Relaxed surfaces of Mn16TiSi15O48 (P1)

Miller indices refer to the conventional cell with roughly a = 10.7 Å, b = 9.9 Å, c = 10.7 Å, alpha = 80.5°, beta = 119.8°, gamma = 80.5°. A slab's termination, or an adsorbate's site, needn't be the most stable one. Unless it was free, the lattice is the bulk crystal's, which may come from another functional.

A (10-1) slab (32 Mn, 96 O, 30 Si and 2 Ti atoms), relaxed in r2SCAN with the first 92 atoms held:
160
Lattice="9.8735 0 0 -3.4433 10.0837 0 0 0 33.108" pbc="T T F"
O 5.017 3.141 11.725
O 3.323 8.181 11.74
Mn 4.548 1.174 11.843
O 2.218 4.26 11.85
O 0.469 9.3 11.845
Mn 2.901 6.202 11.869
O 0.998 0.809 11.978
O 7.994 1.967 12.027
Mn 8.48 3.931 12.024
O -0.692 5.878 11.975
Mn 6.78 8.933 11.957
O 6.363 6.955 12.147
Mn 3.675 3.69 13.269
Mn 1.946 8.753 13.261
O 5.959 0.73 13.369
Si 1.637 1.072 13.426
Si 7.496 1.267 13.382
O 3.165 1.618 13.426
O 4.291 5.74 13.402
Si -0.041 6.133 13.419
O 1.487 6.675 13.419
Si 5.859 6.174 13.459
O 8.488 0.004 13.718
O 6.777 4.81 13.705
O -0.117 4.647 14.14
O -1.892 9.672 14.165
O 0.725 2.122 14.301
O -0.961 7.169 14.297
O 7.6 2.409 14.587
O 6.051 7.175 14.759
O 5.112 3.237 15.038
Si 0.8 3.606 15.018
Si 6.663 3.715 14.958
O 2.328 4.154 15.025
Si -0.931 8.647 15.029
Ti 5.023 8.754 15.006
O 0.585 9.221 15.024
O 3.304 8.254 15.066
Mn 4.542 1.186 15.179
Mn 2.795 6.213 15.201
O 7.204 4.426 16.287
Mn 7.568 6.431 16.395
Mn -0.472 1.406 16.513
O 0.157 3.352 16.468
O -1.577 8.388 16.473
O 5.493 9.532 16.51
O 3.08 1.747 16.611
Mn 3.732 3.694 16.595
O 1.32 6.778 16.602
Mn 1.945 8.739 16.613
O 5.904 0.618 16.719
O 4.156 5.666 16.735
Mn 8.532 3.906 17.869
O 7.991 1.825 18.029
O -0.857 5.963 18.031
Si 0.67 6.504 18.045
O 6.265 6.843 18.021
Mn -2.986 8.918 17.969
O 0.918 0.925 18.062
Si 6.462 1.275 18.074
Si 2.443 1.475 18.06
Si 4.731 6.314 18.088
O 5.515 2.575 18.487
O 3.799 7.622 18.494
O 2.503 2.954 18.789
O 0.758 7.985 18.777
O 3.369 0.423 18.912
O 1.608 5.466 18.909
O 6.385 0.063 19.211
O 4.656 5.093 19.215
O 0.034 3.431 19.642
Si 5.598 3.791 19.62
Si 1.557 3.989 19.643
Si 3.882 8.841 19.621
O 7.134 4.321 19.659
O -1.677 8.488 19.679
Si -0.15 9.035 19.656
O 5.412 9.385 19.68
Mn -0.449 1.368 19.809
Mn -2.187 6.409 19.792
O 5.054 3.144 20.985
O 3.306 8.188 20.97
Mn 4.633 1.165 21.113
O 2.2 4.263 21.09
Mn 2.836 6.221 21.088
O 0.507 9.308 21.095
O 1.04 0.841 21.22
Mn 8.512 3.897 21.202
O -0.713 5.856 21.222
O 6.283 7.014 21.272
Mn 6.768 8.978 21.268
O 8.094 1.919 21.392
O 2.973 1.94 7.416
O 1.264 6.968 7.411
O 6.041 0.455 7.533
O 4.326 5.501 7.531
Mn 3.744 3.673 7.605
Mn 2.027 8.706 7.608
O 0.925 0.693 8.799
Si 2.412 1.336 8.786
Si 6.487 1.279 8.823
O -0.789 5.734 8.804
Si 4.765 6.323 8.825
Si 0.701 6.371 8.783
O 7.971 1.927 8.851
Mn 8.525 3.835 8.886
O 6.248 6.974 8.862
Mn 6.795 8.883 8.852
O 5.478 2.608 9.185
O 3.752 7.647 9.187
O 3.424 0.182 9.442
O 1.708 5.216 9.442
O 2.477 2.661 9.795
O 0.766 7.711 9.777
O 6.386 0.102 10.037
O 4.662 5.152 10.041
O 0.039 3.407 10.449
Si 5.563 3.798 10.372
Si 1.594 3.885 10.42
O 7.105 4.32 10.419
O -1.683 8.437 10.414
Si 3.843 8.837 10.374
Si -0.128 8.923 10.404
O 5.39 9.347 10.412
Mn 9.402 1.346 10.466
Mn -2.169 6.377 10.461
Si 1.671 1.175 22.648
O 3.221 1.671 22.646
Mn 3.679 3.732 22.594
O 4.267 5.789 22.627
Si 5.812 6.317 22.633
Mn 1.965 8.745 22.591
O 6.032 0.72 22.658
Si 7.606 1.156 22.715
Si -0.115 6.186 22.676
O 1.439 6.682 22.663
O 5.034 9.836 22.91
O 6.766 5.03 22.953
O 0.787 2.343 23.355
O -0.979 7.375 23.391
O -1.881 9.877 23.54
O -0.228 4.8 23.581
O 5.923 7.451 23.881
O 7.78 2.138 24.04
Mn 4.613 1.196 24.204
Mn 2.856 6.246 24.204
O 3.417 8.139 24.206
Si 4.905 8.771 24.21
O 0.613 9.39 24.247
O 5.088 3.103 24.289
Si 0.807 3.707 24.307
Ti 6.735 3.783 24.35
O 2.287 4.365 24.277
Si -0.884 8.78 24.287
Mn 9.357 1.377 25.421
Mn 7.431 6.713 25.532
O 5.372 9.603 25.478
O 0.205 3.151 25.677
O 6.946 4.866 25.707
O -1.48 8.341 25.699

A (10-1) slab (32 Mn, 96 O, 30 Si and 2 Ti atoms), relaxed in r2SCAN with the first 92 atoms held:
160
Lattice="9.8735 0 0 -3.4433 10.0837 0 0 0 33.1009" pbc="T T F"
O 7.204 4.426 11.68
Mn 7.568 6.431 11.788
Mn -0.472 1.406 11.906
O 0.157 3.352 11.861
O -1.577 8.388 11.866
O 5.493 9.532 11.903
O 3.08 1.747 12.004
Mn 3.732 3.694 11.987
O 1.32 6.778 11.995
Mn 1.945 8.739 12.006
O 5.904 0.618 12.111
O 4.156 5.666 12.127
Mn 8.532 3.906 13.262
O 7.991 1.825 13.422
O -0.857 5.963 13.424
Si 0.67 6.504 13.438
O 6.265 6.843 13.414
Mn -2.986 8.918 13.362
O 0.918 0.925 13.455
Si 6.462 1.275 13.467
Si 2.443 1.475 13.453
Si 4.731 6.314 13.48
O 5.515 2.575 13.88
O 3.799 7.622 13.886
O 2.503 2.954 14.182
O 0.758 7.985 14.17
O 3.369 0.423 14.305
O 1.608 5.466 14.302
O 6.385 0.063 14.603
O 4.656 5.093 14.608
O 0.034 3.431 15.035
Si 5.598 3.791 15.012
Si 1.557 3.989 15.036
Si 3.882 8.841 15.014
Si -0.15 9.035 15.049
O 7.134 4.321 15.051
O -1.677 8.488 15.072
O 5.412 9.385 15.073
Mn -0.449 1.368 15.202
Mn -2.187 6.409 15.185
O 5.054 3.144 16.377
O 3.306 8.188 16.363
Mn 4.633 1.165 16.506
O 2.2 4.263 16.483
Mn 2.836 6.221 16.48
O 0.507 9.308 16.487
O 1.04 0.841 16.612
Mn 8.512 3.897 16.595
O -0.713 5.856 16.615
O 6.283 7.014 16.664
Mn 6.768 8.978 16.661
O 8.094 1.919 16.785
Mn 3.678 3.716 17.899
Mn 1.963 8.737 17.906
O 6.023 0.703 18.039
O 4.247 5.777 18.006
Si 5.784 6.314 18.019
Si 1.69 1.097 18.056
Si 7.59 1.137 18.096
O 3.218 1.639 18.057
Si -0.075 6.119 18.064
O 1.453 6.665 18.064
O 5.066 9.857 18.343
O 6.776 5.051 18.355
O -0.161 4.635 18.802
O -1.829 9.694 18.778
O 0.77 2.133 18.934
O -0.986 7.169 18.938
O 5.888 7.456 19.225
O 7.783 2.138 19.397
Ti 6.755 3.717 19.644
Si 4.951 8.762 19.595
O 5.035 3.217 19.703
Si 0.801 3.611 19.667
O 2.316 4.184 19.662
O 3.4 8.284 19.675
Si -0.911 8.653 19.656
O 0.616 9.201 19.662
Mn 4.526 1.176 19.838
Mn 2.831 6.233 19.817
O 5.492 9.473 20.924
Mn 9.3 1.394 21.033
O 0.154 3.351 21.111
O 7.225 4.496 21.147
O -1.555 8.399 21.105
O 3.052 1.741 21.239
Mn -2.183 6.453 21.151
O 1.369 6.794 21.248
Mn 2.021 8.741 21.232
Mn 3.676 3.702 21.25
O 5.888 0.629 21.372
O 4.192 5.665 21.356
O 1.096 0.664 7.386
O -0.653 5.723 7.393
O 7.793 2.188 7.468
Mn 8.381 4.012 7.555
Mn 6.65 9.066 7.582
O 6.116 7.219 7.704
Si 7.452 1.288 8.741
O 5.98 0.602 8.831
Si 1.649 1.191 8.789
O 3.143 1.812 8.834
Si -0.054 6.247 8.778
O 1.435 6.886 8.8
Mn 3.709 3.708 8.877
O 4.279 5.602 8.898
Si 5.782 6.208 8.897
Mn 1.989 8.783 8.876
O 8.51 0.01 9.007
O 6.776 4.834 9.071
O 0.654 2.314 9.503
O -1.052 7.359 9.507
O -0.113 4.877 9.725
O -1.903 9.891 9.738
O 7.58 2.378 10.026
Si 6.685 3.723 10.344
O 6.005 7.13 10.276
O 5.127 3.249 10.424
Si 0.762 3.688 10.412
O 2.316 4.177 10.43
Si -0.971 8.726 10.423
Ti 5.067 8.776 10.381
O 0.572 9.246 10.425
Mn 4.551 1.201 10.478
Mn 2.795 6.233 10.495
O 3.34 8.275 10.453
O 0.89 0.886 22.642
Mn 6.826 8.919 22.593
Si 6.434 1.28 22.73
Si 2.447 1.355 22.671
O 7.98 1.792 22.671
Mn -1.256 3.861 22.696
O -0.785 5.934 22.69
Si 4.723 6.325 22.714
Si 0.77 6.417 22.691
O 6.266 6.848 22.678
O 3.816 7.673 23.048
O 5.544 2.634 23.075
O 3.344 0.137 23.283
O 1.653 5.183 23.303
O 2.577 2.688 23.65
O 0.874 7.752 23.663
O 6.351 0.087 23.913
O 4.638 5.14 23.908
Mn 9.4 1.314 24.203
Mn 7.671 6.374 24.242
O 5.402 9.491 24.22
O 0.093 3.217 24.306
Si 5.646 3.814 24.281
Si 1.585 3.854 24.312
O 7.131 4.462 24.266
O -1.639 8.261 24.289
Si 3.918 8.845 24.266
Si -0.152 8.905 24.304
Mn 4.602 1.178 25.494
Mn 2.93 6.185 25.491
O 5.188 3.003 25.576
O 3.49 8.019 25.561
O 2.152 4.453 25.68
O 0.401 9.524 25.671

A (11-1) slab (32 Mn, 96 O, 30 Si and 2 Ti atoms), relaxed in r2SCAN with the first 60 atoms held:
160
Lattice="10.6554 0 0 2.1387 13.1521 0 0 0 27.4397" pbc="T T F"
O 3.563 8.712 11.381
O 8.885 8.734 11.354
O 11.55 8.856 11.425
O 6.224 8.833 11.482
O 4.673 2.453 11.666
O 10.004 2.463 11.665
Mn 3.017 4.767 12.024
Mn 6.488 11.344 11.975
Mn 11.86 11.386 12.028
Mn 8.369 4.736 12.08
O 3.527 0.128 12.295
O 8.875 0.148 12.305
Si 0.885 2.414 12.294
Si 6.212 2.412 12.277
Si 10.173 8.976 12.344
O 2.122 6.688 12.358
O 7.48 6.679 12.367
Si 4.841 8.948 12.383
O 1.326 3.894 12.738
O 6.64 3.899 12.71
O 4.872 10.459 12.919
O 10.216 10.484 12.89
Mn 5.682 5.768 13.02
Mn 11.004 5.762 13.056
Mn 3.893 12.331 13.052
Mn 9.216 12.354 13.053
O 0.859 1.291 13.468
O 6.208 1.305 13.465
O 4.822 7.794 13.522
O 10.15 7.822 13.485
O 3.915 5.051 13.918
O 7.413 11.613 13.944
O 9.247 5.007 14.001
O 2.096 11.65 13.96
Mn 4.444 0.445 14.387
Mn 9.72 0.56 14.415
Mn 3.004 7.118 14.412
Mn 8.355 7.113 14.406
O 3.413 2.268 14.637
O 2.009 8.982 14.56
O 7.344 8.96 14.576
O 8.798 2.447 14.774
Si 2.061 10.495 15.099
Si 7.389 10.475 15.101
O 4.754 12.741 15.103
O 10.068 12.8 15.089
Ti 3.998 3.82 15.218
Si 9.296 3.909 15.199
O 6.614 6.134 15.188
O 1.238 6.186 15.182
Mn 1.711 1.503 15.389
Mn 7.018 1.665 15.395
Mn 11.017 8.106 15.43
Mn 5.727 8.04 15.458
O 5.824 3.665 15.719
O 10.835 3.839 15.789
O 6.021 10.609 16.014
O 11.335 10.637 15.991
O 3.346 10.697 16.1
O 8.677 10.723 16.092
O 1.919 5.243 7.378
O 7.252 5.348 7.42
O 11.177 11.982 7.384
O 5.843 11.868 7.474
Mn 3.03 0.512 7.925
Mn 8.304 0.602 7.938
O 7.35 2.522 7.926
Mn 1.229 7.004 7.9
Mn 6.542 7.117 7.949
O 10.909 8.886 7.871
O 2.081 2.456 7.952
O 5.651 9.116 8.087
Si 2.02 4.03 8.39
Si 7.329 4.096 8.39
Ti 11.417 10.587 8.385
Si 6.05 10.66 8.487
O 10.158 6.353 8.739
O 4.789 6.467 8.724
O 8.779 13.032 8.844
O 3.498 12.982 8.874
Mn 9.368 8.215 9.006
Mn 3.988 8.384 9.043
O 2.571 10.45 9.006
O 7.606 10.596 9.068
Mn 0.587 1.669 9.206
Mn 5.861 1.732 9.176
O 11.249 3.978 9.327
O 5.901 4.067 9.314
O 3.262 4.302 9.469
O 8.59 4.259 9.467
Si 4.672 5.143 9.632
O 4.031 0.978 9.696
O 9.363 0.97 9.692
Si 10.019 5.048 9.661
O 2.257 7.417 9.671
O 7.606 7.407 9.689
O 10.155 10.925 9.737
Si 3.499 11.61 9.721
Si 8.683 11.672 9.71
O 5.043 10.992 9.823
O 1.99 1.932 11.133
O 7.323 1.937 11.12
Si 3.552 1.321 11.189
Si 8.883 1.33 11.184
O 4.681 5.54 11.201
O 10.025 5.466 11.223
Si 2.165 7.843 11.216
Si 7.503 7.845 11.232
O 2.938 11.896 11.21
O 8.217 11.995 11.225
O 5.386 0.774 16.221
O 10.713 0.78 16.244
Si 10.052 11.636 16.229
Si 6.697 4.938 16.296
Si 1.222 5.019 16.329
O 3.985 7.506 16.253
O 9.309 7.532 16.253
Si 4.73 11.587 16.25
O 8.295 4.464 16.415
O 2.757 4.426 16.474
O 6.083 5.287 17.742
Si 5.392 1.18 17.788
Si 10.715 1.193 17.813
O 11.345 5.407 17.794
Si 3.655 7.847 17.805
Si 8.98 7.843 17.81
O 4.604 12.009 17.793
O 9.934 12.031 17.781
O 2.238 8.708 17.901
O 7.571 8.725 17.903
O 1.481 2.009 17.987
O 6.812 1.99 17.993
O 4.163 2.274 18.077
O 9.493 2.267 18.141
Mn 4.217 4.634 18.31
Mn 9.544 4.611 18.34
O 4.86 8.837 18.319
O 10.186 8.821 18.343
Mn 2.805 11.14 18.372
Mn 8.136 11.133 18.352
O 3.513 6.492 18.664
O 8.802 6.483 18.651
O 7.376 13.015 18.695
O 12.712 13.022 18.716
Si 2.751 2.243 19.042
Si 8.063 2.228 19.07
Si 11.673 8.847 19.082
Si 6.341 8.852 19.073
O 2.719 3.819 19.498
O 8.019 3.807 19.515
Mn 1.792 5.811 19.539
Mn 7.099 5.793 19.528
O 6.58 10.414 19.525
O 11.907 10.415 19.519
Mn 10.968 12.372 19.547
Mn 5.648 12.372 19.55
O 2.857 1.017 20.039
O 6.469 7.59 20.029
O 8.155 1 20.067
O 11.824 7.604 20.058

A (-111) slab (32 Mn, 96 O, 30 Si and 2 Ti atoms), relaxed in r2SCAN with the first 61 atoms held:
160
Lattice="10.6554 0 0 -2.1353 13.1363 0 0 0 27.425" pbc="T T F"
O 8.739 7.518 11.31
O -1.244 10.874 11.333
O 4.085 10.931 11.355
O 1.425 10.832 11.477
O 6.747 10.804 11.456
O 2.014 4.033 11.664
O 7.333 4.043 11.669
Mn 1.689 8.282 11.905
Mn 0.358 1.751 12.04
Mn 5.724 1.78 12.105
Mn 7.037 8.278 12.067
Si 3.551 4.082 12.284
Si 8.873 4.086 12.29
O 0.878 6.356 12.286
O 6.185 6.36 12.3
O 8.012 12.945 12.345
Si 0.036 10.676 12.354
Si 5.366 10.691 12.353
O 2.683 12.982 12.372
O 3.987 2.608 12.744
O 9.304 2.6 12.716
O 0.072 9.166 12.891
O 5.398 9.18 12.896
Mn 3.001 0.743 13.038
Mn 8.351 0.737 13.043
Mn 4.391 7.314 13.02
Mn -0.885 7.288 13.136
O 3.546 5.209 13.454
O 8.853 5.199 13.474
O -0.017 11.831 13.49
O 5.342 11.839 13.499
O 2.6 7.998 13.926
O 1.235 1.523 13.962
O 6.61 1.529 14.014
O 7.942 8.012 13.984
Mn 1.748 5.966 14.393
Mn 7.081 5.966 14.416
Mn -1.79 12.538 14.409
Mn 3.544 12.502 14.404
O 2.532 10.654 14.546
O 0.722 4.12 14.646
O 7.862 10.676 14.58
O 6.129 4.084 14.78
O 3.912 0.271 15.111
Si 1.223 2.67 15.117
O -0.055 6.866 15.125
O 5.284 6.881 15.087
Si 2.582 9.139 15.075
Si 7.913 9.165 15.123
O 9.244 0.354 15.154
Si 6.706 2.643 15.197
Mn 9.675 4.9 15.414
Mn 4.392 4.952 15.372
Mn 0.878 11.517 15.415
Mn 6.231 11.573 15.445
O 2.739 2.812 15.73
O 8.293 2.773 15.674
O 1.209 9.022 15.991
O 6.534 9.032 16.017
O -1.447 8.947 16.106
O 3.867 8.923 16.078
O 9.93 1.147 7.398
O 4.598 1.208 7.391
O 6.331 7.81 7.423
O 1.025 7.787 7.505
O -0.579 3.958 7.908
O 4.727 4.021 7.935
Mn 0.384 5.944 7.906
Mn 5.693 6.006 7.917
O 6.094 10.609 7.927
Mn 7.066 12.527 7.905
Mn 1.79 12.573 7.929
O 0.848 10.559 8.065
Si 4.693 2.445 8.38
Si 10.03 2.393 8.372
Si 6.48 9.073 8.38
Si 1.282 9.021 8.482
O 2.183 0.09 8.723
O 9.286 6.512 8.729
O 7.484 0.058 8.756
O 4 6.662 8.833
O 2.879 9.131 8.963
O 8.008 9.186 9.014
Mn -0.75 11.374 9.021
Mn 8.531 4.696 9.149
Mn 4.536 11.314 9.051
Mn 3.245 4.81 9.18
O 8.596 2.447 9.309
O 3.27 2.474 9.324
O 5.955 2.225 9.444
O 0.615 2.19 9.466
Si 2.045 1.4 9.648
Si 7.353 1.387 9.65
Si 3.924 8.048 9.648
O 1.372 5.506 9.688
O 6.703 5.522 9.686
Ti 9.263 8.004 9.686
O 5.391 8.818 9.66
O 2.796 12.248 9.689
O 8.141 12.218 9.662
O 0.364 8.702 9.86
O -0.671 4.551 11.129
O 4.657 4.56 11.121
O 2.037 0.986 11.212
O 7.352 1.006 11.223
Si 0.888 5.16 11.181
Si 6.218 5.178 11.177
O 3.462 7.76 11.17
Si 2.698 11.824 11.232
Si 8.032 11.785 11.204
Si 9.281 1.564 16.246
O 2.736 5.703 16.232
Si 5.252 8.035 16.235
O 4.505 12.121 16.248
Ti 3.989 1.586 16.344
O 0.187 2.144 16.323
O 8.045 5.754 16.254
Si -0.074 8.036 16.256
O -0.812 12.125 16.255
O 5.812 2.101 16.47
O 8.759 1.218 17.721
Si 2.734 5.299 17.8
Si 8.054 5.354 17.822
O 5.127 7.628 17.783
O -0.19 7.653 17.809
Si -1.138 11.824 17.815
Si 4.19 11.818 17.809
O 3.36 1.163 17.935
O 2.778 10.946 17.915
O 8.119 10.927 17.929
O 4.144 4.457 17.998
O 9.48 4.54 17.991
O 1.497 4.234 18.14
O 6.845 4.27 18.162
Mn 1.506 1.939 18.291
Mn 6.934 1.922 18.332
Mn 3.328 8.511 18.348
O 5.399 10.838 18.328
Mn 8.669 8.549 18.386
O 0.076 10.867 18.366
O 6.175 0.048 18.647
O 0.804 0.066 18.623
O 2.586 6.625 18.698
O 7.911 6.672 18.732
Si 0.068 4.294 19.074
Si 5.413 4.276 19.081
Si 1.565 10.815 19.1
Si 6.874 10.818 19.089
Mn 9.757 0.743 19.52
O 0.005 2.717 19.517
O 5.403 2.7 19.54
O 1.79 9.242 19.525
O 7.098 9.257 19.549
Mn 4.508 0.713 19.631
Mn 0.861 7.292 19.561
Mn 6.159 7.302 19.557
O 7.007 12.086 20.038
O 0.172 5.517 20.074
O 5.468 5.52 20.06
O 1.736 12.046 20.091
